Relaxed structures from a DFT study of NH3 adsorbed on Ru(0001) precovered with 1.9 (EtCp) per nm²

They can include metastable forms and reference structures, such as a clean host or a free molecule. Learned potentials proposed many of the starting structures, and made any amorphous part.

A slab (C21H30NRu100), relaxed in rev-vdW-DF2 with the first 50 atoms held:
152
Lattice="13.5531 0 0 -6.7765 11.7373 0 0 0 25" pbc="T T F"
Ru 0 1.565 6
Ru 2.711 1.565 6
Ru 5.421 1.565 6
Ru 8.132 1.565 6
Ru 10.842 1.565 6
Ru -1.355 3.912 6
Ru 1.355 3.912 6
Ru 4.066 3.912 6
Ru 6.777 3.912 6
Ru 9.487 3.912 6
Ru -2.711 6.26 6
Ru 0 6.26 6
Ru 2.711 6.26 6
Ru 5.421 6.26 6
Ru 8.132 6.26 6
Ru -4.066 8.607 6
Ru -1.355 8.607 6
Ru 1.355 8.607 6
Ru 4.066 8.607 6
Ru 6.776 8.607 6
Ru -5.421 10.955 6
Ru -2.711 10.955 6
Ru 0 10.955 6
Ru 2.711 10.955 6
Ru 5.421 10.955 6
Ru 1.355 0.782 8.138
Ru 4.066 0.782 8.138
Ru 6.777 0.782 8.138
Ru 9.487 0.782 8.138
Ru 12.198 0.782 8.138
Ru 0 3.13 8.138
Ru 2.711 3.13 8.138
Ru 5.421 3.13 8.138
Ru 8.132 3.13 8.138
Ru 10.843 3.13 8.138
Ru -1.355 5.477 8.138
Ru 1.355 5.477 8.138
Ru 4.066 5.477 8.138
Ru 6.777 5.477 8.138
Ru 9.487 5.477 8.138
Ru -2.711 7.825 8.138
Ru 0 7.825 8.138
Ru 2.711 7.825 8.138
Ru 5.421 7.825 8.138
Ru 8.132 7.825 8.138
Ru -4.066 10.172 8.138
Ru -1.355 10.172 8.138
Ru 1.355 10.172 8.138
Ru 4.066 10.172 8.138
Ru 6.777 10.172 8.138
Ru -2.707 6.26 10.246
Ru 5.425 10.954 10.239
Ru -0.005 1.575 10.266
Ru 2.718 1.57 10.255
Ru 5.42 1.565 10.263
Ru 8.132 1.563 10.288
Ru 10.836 1.564 10.272
Ru -1.36 3.918 10.289
Ru 1.353 3.919 10.274
Ru 4.057 3.907 10.267
Ru 6.772 3.92 10.289
Ru 9.483 3.912 10.27
Ru -0.001 6.269 10.283
Ru 2.701 6.267 10.26
Ru 5.424 6.261 10.284
Ru 8.133 6.259 10.256
Ru -4.067 8.603 10.285
Ru -1.357 8.606 10.292
Ru 1.361 8.612 10.279
Ru 4.059 8.611 10.275
Ru 6.775 8.605 10.276
Ru -5.418 10.962 10.277
Ru -2.711 10.957 10.27
Ru -0.008 10.96 10.266
Ru 2.71 10.956 10.264
Ru 1.365 0.78 12.348
Ru 6.762 0.78 12.332
Ru 5.452 3.139 12.318
Ru 8.106 3.127 12.328
Ru -0.031 3.179 12.33
Ru 10.854 3.15 12.323
Ru -1.331 5.448 12.331
Ru 1.354 5.497 12.329
Ru 4.069 5.495 12.326
Ru 6.742 5.474 12.331
Ru 2.728 7.794 12.323
Ru 5.399 7.805 12.321
Ru -4.071 10.169 12.311
Ru -1.324 10.207 12.321
Ru 1.326 10.201 12.316
Ru 6.78 10.172 12.313
Ru 4.077 0.78 12.443
Ru 9.465 0.787 12.443
Ru 12.188 0.795 12.354
Ru 2.718 3.159 12.373
Ru 9.479 5.462 12.374
Ru -2.72 7.847 12.389
Ru 0.027 7.84 12.398
Ru 8.095 7.845 12.443
Ru 4.066 10.157 12.379
C 1.656 2.235 14.406
C -2.985 6.692 14.389
C 5.109 11.107 14.408
C 3.256 0.52 14.53
C 1.801 0.787 14.466
C 11.729 0.816 14.462
C 10.274 1.071 14.516
C 3.948 1.781 14.521
C 2.958 2.884 14.502
C 9.323 5.902 14.488
C 8.234 6.913 14.497
C -3.278 8.114 14.473
C -4.755 8.239 14.515
C 3.814 10.442 14.512
C 2.816 11.541 14.51
N 0.115 7.896 14.611
H 0.737 2.756 14.707
H 7.932 3.333 14.66
H -2.057 6.233 14.749
H 6.039 10.607 14.704
H 5.337 8.073 14.76
H 4.951 1.918 14.932
H 7.253 6.685 14.918
H 0.815 7.216 14.925
H 2.851 8.553 14.891
H 0.413 8.834 14.899
H 1.819 11.406 14.935
H 1.084 0.165 15.008
H 12.441 1.451 14.994
H 9.855 1.971 14.966
H 4.091 4.637 15.024
H -2.635 8.837 14.982
H 8.3 9.095 14.978
H -3.109 11.353 14.98
H 2.341 4.835 15.124
H -0.776 7.687 15.071
C 3.16 4.126 15.341
H 10.214 4.157 15.346
C 3.591 9.216 15.384
C 9.324 4.788 15.523
C 8.074 3.922 15.592
H 7.158 4.52 15.72
C 4.838 8.399 15.697
H 4.579 7.488 16.258
H 5.569 8.972 16.289
H 3.13 9.55 16.336
H 8.133 3.206 16.427
H 9.476 5.262 16.516
C 3.214 3.821 16.845
H 4.052 3.148 17.084
H 2.286 3.336 17.184
H 3.348 4.746 17.428

A slab (C21H30NRu100), relaxed in rev-vdW-DF2 with the first 50 atoms held:
152
Lattice="13.5531 0 0 -6.7765 11.7373 0 0 0 25" pbc="T T F"
Ru 0 1.565 6
Ru 2.711 1.565 6
Ru 5.421 1.565 6
Ru 8.132 1.565 6
Ru 10.842 1.565 6
Ru -1.355 3.912 6
Ru 1.355 3.912 6
Ru 4.066 3.912 6
Ru 6.777 3.912 6
Ru 9.487 3.912 6
Ru -2.711 6.26 6
Ru 0 6.26 6
Ru 2.711 6.26 6
Ru 5.421 6.26 6
Ru 8.132 6.26 6
Ru -4.066 8.607 6
Ru -1.355 8.607 6
Ru 1.355 8.607 6
Ru 4.066 8.607 6
Ru 6.776 8.607 6
Ru -5.421 10.955 6
Ru -2.711 10.955 6
Ru 0 10.955 6
Ru 2.711 10.955 6
Ru 5.421 10.955 6
Ru 1.355 0.782 8.138
Ru 4.066 0.782 8.138
Ru 6.777 0.782 8.138
Ru 9.487 0.782 8.138
Ru 12.198 0.782 8.138
Ru 0 3.13 8.138
Ru 2.711 3.13 8.138
Ru 5.421 3.13 8.138
Ru 8.132 3.13 8.138
Ru 10.843 3.13 8.138
Ru -1.355 5.477 8.138
Ru 1.355 5.477 8.138
Ru 4.066 5.477 8.138
Ru 6.777 5.477 8.138
Ru 9.487 5.477 8.138
Ru -2.711 7.825 8.138
Ru 0 7.825 8.138
Ru 2.711 7.825 8.138
Ru 5.421 7.825 8.138
Ru 8.132 7.825 8.138
Ru -4.066 10.172 8.138
Ru -1.355 10.172 8.138
Ru 1.355 10.172 8.138
Ru 4.066 10.172 8.138
Ru 6.777 10.172 8.138
Ru -0.003 10.953 10.238
Ru 0.001 1.555 10.268
Ru 2.703 1.559 10.264
Ru 5.424 1.57 10.278
Ru 8.141 1.565 10.269
Ru 10.843 1.562 10.28
Ru -1.352 3.912 10.287
Ru 1.361 3.908 10.269
Ru 4.072 3.924 10.274
Ru 6.785 3.92 10.286
Ru 9.486 3.915 10.267
Ru -2.707 6.259 10.263
Ru -0.002 6.256 10.283
Ru 2.71 6.269 10.257
Ru 5.428 6.264 10.265
Ru 8.134 6.26 10.259
Ru -4.065 8.601 10.286
Ru -1.353 8.6 10.279
Ru 1.353 8.609 10.302
Ru 4.057 8.613 10.268
Ru 6.775 8.601 10.274
Ru -5.428 10.956 10.264
Ru -2.715 10.957 10.279
Ru 2.708 10.961 10.272
Ru 5.42 10.957 10.262
Ru 6.793 0.786 12.348
Ru 12.21 0.774 12.329
Ru -0.032 3.142 12.322
Ru 5.455 3.136 12.312
Ru 10.869 3.145 12.329
Ru 8.152 3.155 12.325
Ru -1.365 5.45 12.331
Ru 1.346 5.461 12.316
Ru 9.517 5.471 12.328
Ru -2.722 7.826 12.326
Ru 2.709 7.818 12.327
Ru 8.166 7.829 12.319
Ru -4.063 10.132 12.316
Ru -1.381 10.15 12.319
Ru 4.101 10.198 12.32
Ru 6.756 10.187 12.321
Ru 4.052 0.76 12.352
Ru 2.694 3.128 12.364
Ru 4.067 5.474 12.363
Ru -0.006 7.789 12.393
Ru 5.433 7.847 12.384
Ru 1.374 10.17 12.384
Ru 1.345 0.762 12.454
Ru 9.513 0.804 12.455
Ru 6.789 5.482 12.462
C 3.689 2.228 14.425
C 4.468 7.027 14.44
C 0.465 10.99 14.415
C 7.243 0.717 14.456
C 3.607 0.775 14.474
C 2.354 2.788 14.488
C 4.522 5.566 14.468
C 5.808 7.562 14.512
C 1.832 10.505 14.485
C 2.169 0.424 14.579
C 8.659 1.14 14.561
C 1.421 1.648 14.559
C 5.958 5.215 14.552
C 6.745 6.418 14.591
N -0.113 7.652 14.606
C 2.703 11.701 14.555
H 4.587 2.778 14.723
H 8.52 3.288 14.746
H -0.407 10.411 14.74
H 3.581 7.588 14.753
H 0.107 6.684 14.861
H -1.078 7.846 14.897
H -4.526 10.028 14.882
H 4.362 0.18 14.996
H 6.466 1.253 15.009
H 0.414 1.742 14.969
H 2.123 3.744 14.959
H 6.307 4.283 15.002
H 3.773 5.001 15.029
H 8.613 7.425 14.978
H 6.038 8.525 14.973
H 2.12 9.578 14.99
H 3.705 11.67 14.987
H 10.109 2.624 15.118
H 8.693 5.673 15.125
H 0.524 8.281 15.106
H -6.127 10.743 15.109
C 9.029 2.433 15.245
C 8.05 6.543 15.342
C -5.052 10.912 15.299
C 8.657 2.433 16.735
C -4.788 10.996 16.81
H 7.573 2.305 16.88
C 7.819 6.667 16.856
H -3.716 11.136 17.02
H 7.201 7.547 17.093
H 8.952 3.383 17.207
H 7.301 5.778 17.248
H 1.446 0.106 17.256
H 9.166 1.613 17.265
H -5.114 10.074 17.314
H 8.776 6.77 17.39

A slab (C21H30NRu100), relaxed in rev-vdW-DF2 with the first 50 atoms held:
152
Lattice="13.5531 0 0 -6.7765 11.7373 0 0 0 25" pbc="T T F"
Ru 0 1.565 6
Ru 2.711 1.565 6
Ru 5.421 1.565 6
Ru 8.132 1.565 6
Ru 10.842 1.565 6
Ru -1.355 3.912 6
Ru 1.355 3.912 6
Ru 4.066 3.912 6
Ru 6.777 3.912 6
Ru 9.487 3.912 6
Ru -2.711 6.26 6
Ru 0 6.26 6
Ru 2.711 6.26 6
Ru 5.421 6.26 6
Ru 8.132 6.26 6
Ru -4.066 8.607 6
Ru -1.355 8.607 6
Ru 1.355 8.607 6
Ru 4.066 8.607 6
Ru 6.776 8.607 6
Ru -5.421 10.955 6
Ru -2.711 10.955 6
Ru 0 10.955 6
Ru 2.711 10.955 6
Ru 5.421 10.955 6
Ru 1.355 0.782 8.138
Ru 4.066 0.782 8.138
Ru 6.777 0.782 8.138
Ru 9.487 0.782 8.138
Ru 12.198 0.782 8.138
Ru 0 3.13 8.138
Ru 2.711 3.13 8.138
Ru 5.421 3.13 8.138
Ru 8.132 3.13 8.138
Ru 10.843 3.13 8.138
Ru -1.355 5.477 8.138
Ru 1.355 5.477 8.138
Ru 4.066 5.477 8.138
Ru 6.777 5.477 8.138
Ru 9.487 5.477 8.138
Ru -2.711 7.825 8.138
Ru 0 7.825 8.138
Ru 2.711 7.825 8.138
Ru 5.421 7.825 8.138
Ru 8.132 7.825 8.138
Ru -4.066 10.172 8.138
Ru -1.355 10.172 8.138
Ru 1.355 10.172 8.138
Ru 4.066 10.172 8.138
Ru 6.777 10.172 8.138
Ru -0.004 1.566 10.267
Ru 2.708 1.566 10.255
Ru 5.421 1.558 10.254
Ru 8.142 1.571 10.256
Ru 10.845 1.57 10.273
Ru -1.359 3.909 10.266
Ru 1.359 3.917 10.278
Ru 4.072 3.904 10.279
Ru 6.786 3.91 10.287
Ru 9.496 3.907 10.293
Ru -2.709 6.257 10.265
Ru 0.003 6.259 10.274
Ru 2.708 6.262 10.273
Ru 5.424 6.265 10.261
Ru 8.134 6.273 10.289
Ru -4.07 8.604 10.28
Ru -1.354 8.608 10.286
Ru 1.354 8.608 10.285
Ru 4.061 8.611 10.265
Ru 6.781 8.604 10.261
Ru -5.418 10.953 10.266
Ru -2.707 10.962 10.283
Ru -0.004 10.957 10.265
Ru 2.705 10.957 10.28
Ru 5.416 10.953 10.274
Ru 1.364 0.776 12.314
Ru 9.498 0.756 12.325
Ru 12.191 0.767 12.317
Ru 2.702 3.121 12.321
Ru 5.42 3.15 12.348
Ru 8.157 3.151 12.342
Ru 1.418 5.481 12.332
Ru 4.038 5.484 12.321
Ru 6.798 5.467 12.32
Ru 9.454 5.478 12.326
Ru -2.721 7.836 12.329
Ru 2.705 7.81 12.326
Ru -1.373 10.149 12.319
Ru -4.035 10.178 12.323
Ru 1.384 10.179 12.319
Ru 4.011 10.185 12.341
Ru 6.795 10.192 12.346
Ru 4.056 0.78 12.448
Ru 6.787 0.759 12.378
Ru 0.014 3.099 12.365
Ru -1.385 5.479 12.356
Ru 0.013 7.842 12.389
Ru 5.403 7.803 12.364
Ru 10.841 3.12 12.475
Ru 8.131 7.834 12.482
C 6.548 2.177 14.406
C -0.218 4.46 14.396
C 5.566 9.16 14.396
C 4.823 0.589 14.544
C 6.293 0.752 14.494
C 4.228 1.9 14.505
C 5.293 2.924 14.476
C -0.342 3.019 14.49
C -1.545 5.063 14.466
C 5.781 7.733 14.493
C 6.851 9.847 14.464
C 11.772 2.703 14.627
C 11.051 3.94 14.587
C 7.24 7.529 14.597
N 0.101 7.962 14.599
C 7.891 8.805 14.62
H 9.349 1.113 14.677
H 7.498 2.633 14.713
H 0.709 4.977 14.678
H -3.064 7.609 14.709
H 4.619 9.641 14.674
H 0.9 8.566 14.823
H 11.797 0.561 14.854
H 3.235 2.119 14.907
H -3.882 9.975 14.874
H 6.973 0.07 15.009
H 0.416 2.398 14.976
H 10.058 4.076 15.02
H 4.281 4.747 14.996
H 6.049 4.838 15.044
H -1.726 5.99 15.013
H 7.672 6.624 15.028
H 5.061 7.06 14.96
H -0.754 8.395 14.963
H 6.954 10.803 14.987
H -2.424 11.471 15.029
H 0.24 7.058 15.06
C 5.191 4.188 15.297
C 11.384 1.45 15.378
C -4.417 9.153 15.397
C 9.902 1.237 15.633
C -3.454 8.012 15.668
H 9.733 0.326 16.226
H 9.453 2.087 16.17
H -3.94 7.178 16.199
H -2.606 8.352 16.284
H 11.917 1.49 16.35
H -4.753 9.586 16.361
C 5.166 3.919 16.808
H 4.299 3.302 17.087
H 6.074 3.383 17.125
H 5.11 4.861 17.375

A slab (C21H30NRu100), relaxed in rev-vdW-DF2 with the first 50 atoms held:
152
Lattice="13.5531 0 0 -6.7765 11.7373 0 0 0 25" pbc="T T F"
Ru 0 1.565 6
Ru 2.711 1.565 6
Ru 5.421 1.565 6
Ru 8.132 1.565 6
Ru 10.842 1.565 6
Ru -1.355 3.912 6
Ru 1.355 3.912 6
Ru 4.066 3.912 6
Ru 6.777 3.912 6
Ru 9.487 3.912 6
Ru -2.711 6.26 6
Ru 0 6.26 6
Ru 2.711 6.26 6
Ru 5.421 6.26 6
Ru 8.132 6.26 6
Ru -4.066 8.607 6
Ru -1.355 8.607 6
Ru 1.355 8.607 6
Ru 4.066 8.607 6
Ru 6.776 8.607 6
Ru -5.421 10.955 6
Ru -2.711 10.955 6
Ru 0 10.955 6
Ru 2.711 10.955 6
Ru 5.421 10.955 6
Ru 1.355 0.782 8.138
Ru 4.066 0.782 8.138
Ru 6.777 0.782 8.138
Ru 9.487 0.782 8.138
Ru 12.198 0.782 8.138
Ru 0 3.13 8.138
Ru 2.711 3.13 8.138
Ru 5.421 3.13 8.138
Ru 8.132 3.13 8.138
Ru 10.843 3.13 8.138
Ru -1.355 5.477 8.138
Ru 1.355 5.477 8.138
Ru 4.066 5.477 8.138
Ru 6.777 5.477 8.138
Ru 9.487 5.477 8.138
Ru -2.711 7.825 8.138
Ru 0 7.825 8.138
Ru 2.711 7.825 8.138
Ru 5.421 7.825 8.138
Ru 8.132 7.825 8.138
Ru -4.066 10.172 8.138
Ru -1.355 10.172 8.138
Ru 1.355 10.172 8.138
Ru 4.066 10.172 8.138
Ru 6.777 10.172 8.138
Ru 2.706 1.569 10.245
Ru 8.126 6.261 10.241
Ru 0 1.575 10.283
Ru 5.424 1.565 10.251
Ru 8.131 1.566 10.284
Ru 10.85 1.572 10.259
Ru -1.36 3.917 10.279
Ru 1.358 3.916 10.295
Ru 4.067 3.908 10.286
Ru 6.777 3.913 10.276
Ru 9.495 3.914 10.273
Ru -2.709 6.26 10.259
Ru 0.006 6.264 10.266
Ru 2.71 6.263 10.271
Ru 5.417 6.267 10.277
Ru -4.062 8.605 10.279
Ru -1.355 8.608 10.285
Ru 1.356 8.609 10.266
Ru 4.06 8.612 10.255
Ru 6.784 8.616 10.271
Ru -5.419 10.96 10.288
Ru -2.708 10.952 10.268
Ru 0.001 10.962 10.29
Ru 2.717 10.952 10.268
Ru 5.424 10.96 10.275
Ru 1.332 0.756 12.328
Ru 6.806 0.771 12.335
Ru 9.484 0.804 12.328
Ru 12.2 0.802 12.327
Ru 8.162 3.113 12.321
Ru 10.831 3.099 12.323
Ru -1.326 5.501 12.319
Ru 1.324 5.519 12.323
Ru 4.071 5.473 12.312
Ru 6.772 5.483 12.313
Ru 0.016 7.828 12.334
Ru -4.079 10.194 12.322
Ru -1.324 10.172 12.327
Ru 1.315 10.186 12.325
Ru 6.81 10.22 12.335
Ru 4.074 0.775 12.355
Ru -0.023 3.148 12.396
Ru 5.461 3.148 12.427
Ru 2.723 3.151 12.404
Ru 9.489 5.463 12.366
Ru -2.681 7.835 12.432
Ru 2.705 7.822 12.441
Ru 5.413 7.822 12.352
Ru 8.149 7.834 12.382
Ru 4.058 10.205 12.364
C 2.983 2.032 14.428
C 8.439 6.513 14.421
C 5.147 9.262 14.401
C 4.197 1.195 14.467
C 5.324 2.154 14.47
C 3.338 3.435 14.491
C 4.821 3.505 14.513
C 9.695 5.761 14.492
C -2.795 6.795 14.484
C 3.506 7.587 14.535
C 4.967 7.821 14.473
C 8.693 7.94 14.487
C -3.39 8.105 14.524
C 2.845 8.863 14.514
C 3.859 9.943 14.492
N -0.1 3.161 14.611
H 8.118 3.42 14.71
H 7.489 6.068 14.734
H 6.077 9.764 14.702
H 2.039 1.619 14.796
H 6.304 1.871 14.867
H -0.364 2.226 14.941
H -0.82 3.824 14.913
H 10.603 3.859 14.933
H -1.798 6.591 14.883
H 1.842 9.027 14.912
H 0.788 3.435 15.04
H 2.733 4.196 14.994
H 5.358 4.33 14.985
H 3.073 6.696 14.992
H 5.67 7.183 15.015
H 8.023 8.629 15.007
H -2.904 8.964 14.984
H 2.757 11.709 15.032
H 11.287 0.152 15.095
H -1.678 11.094 15.123
H -3.449 11.119 15.191
C 3.688 11.189 15.332
C 9.858 4.542 15.39
C -2.547 11.727 15.386
C 8.588 3.746 15.662
H 8.813 2.837 16.241
H 7.843 4.334 16.22
H 10.284 4.878 16.357
C 3.663 10.889 16.837
C 4.291 0.376 16.87
H 5.201 0.954 17.092
H 2.828 10.221 17.095
H 3.425 0.993 17.155
H 4.596 10.399 17.158
H 10.323 0.078 17.42
H -2.482 11.218 17.511
